Relaxed structures from a DFT study of gaseous iBu; name: isobutyl radical

They can include metastable forms and fragments. An ion may have rearranged or come apart. Learned potentials proposed many of the starting structures.

The neutral form of the molecule with SMILES [CH2]C(C)C (4 C and 9 H atoms, doublet), relaxed in ωB97X-D3(BJ):
13
pbc="F F F"
C 0.933 1.127 -0.527
C 0.112 0.198 0.31
C 0.621 -1.246 0.22
C -1.38 0.29 -0.037
H 0.523 2.085 -0.862
H 2.003 0.947 -0.675
H 0.219 0.515 1.372
H 1.685 -1.313 0.501
H 0.519 -1.631 -0.808
H 0.052 -1.91 0.89
H -1.557 -0.037 -1.075
H -1.982 -0.349 0.629
H -1.749 1.324 0.06

The cation of the molecule with SMILES [CH2]C(C)C (4 C and 9 H atoms, charge +1, singlet), relaxed in ωB97X-D3(BJ):
13
pbc="F F F"
C 1.046 -0.98 0.248
C -0.012 0.006 0.034
C -1.376 -0.445 -0.248
C 0.311 1.433 0.053
H 2.051 -0.605 0.008
H 0.832 -1.961 -0.199
H 1.019 -1.123 1.353
H -2.151 0.286 0.018
H -1.584 -1.451 0.146
H -1.387 -0.548 -1.357
H 0.576 1.65 -1.008
H -0.539 2.078 0.313
H 1.214 1.66 0.639

The anion of the molecule with SMILES [CH2]C(C)C (4 C and 9 H atoms, charge -1, singlet), relaxed in ωB97X-D3(BJ):
13
pbc="F F F"
C 0.909 1.065 -0.749
C 0.133 0.212 0.248
C 0.599 -1.251 0.206
C -1.376 0.268 -0.034
H 0.584 2.128 -0.682
H 1.997 1.039 -0.513
H 0.243 0.526 1.324
H 1.68 -1.318 0.426
H 0.447 -1.656 -0.81
H 0.06 -1.888 0.937
H -1.573 -0.102 -1.056
H -1.964 -0.333 0.69
H -1.739 1.31 0.012

The neutral form of the molecule with SMILES [CH]C(C)C (4 C and 8 H atoms, triplet), relaxed in ωB97X-D3(BJ):
12
pbc="F F F"
C -1.033 1.338 0.076
C -0.087 0.245 0.371
C -0.652 -1.114 -0.078
C 1.285 0.503 -0.263
H -2.086 1.493 0.283
H 0.053 0.205 1.464
H -0.776 -1.133 -1.164
H -1.623 -1.312 0.381
H 0.032 -1.919 0.205
H 1.983 -0.297 0.001
H 1.704 1.453 0.075
H 1.2 0.537 -1.352

The cation of the molecule with SMILES [CH]C(C)C (4 C and 8 H atoms, charge +1, doublet), relaxed in ωB97X-D3(BJ):
12
pbc="F F F"
C 0.084 0.544 -0.442
C -0.084 -0.544 0.442
C -1.278 -1.375 0.501
C 1.278 1.376 -0.5
H -0.738 0.77 -1.12
H 0.738 -0.77 1.119
H -2.06 -1.083 -0.197
H -1.66 -1.38 1.534
H -0.985 -2.424 0.333
H 2.058 1.086 0.201
H 0.984 2.425 -0.339
H 1.662 1.375 -1.532

The anion of the molecule with SMILES [CH]C(C)C (4 C and 8 H atoms, charge -1, doublet), relaxed in ωB97X-D3(BJ):
12
pbc="F F F"
C -1.104 1.36 -0.298
C -0.233 0.268 0.303
C -0.5 -1.114 -0.326
C 1.259 0.596 0.169
H -2.156 1.027 -0.117
H -0.44 0.159 1.39
H -0.336 -1.06 -1.408
H -1.54 -1.415 -0.164
H 0.157 -1.898 0.084
H 1.905 -0.173 0.62
H 1.472 1.56 0.64
H 1.514 0.691 -0.893
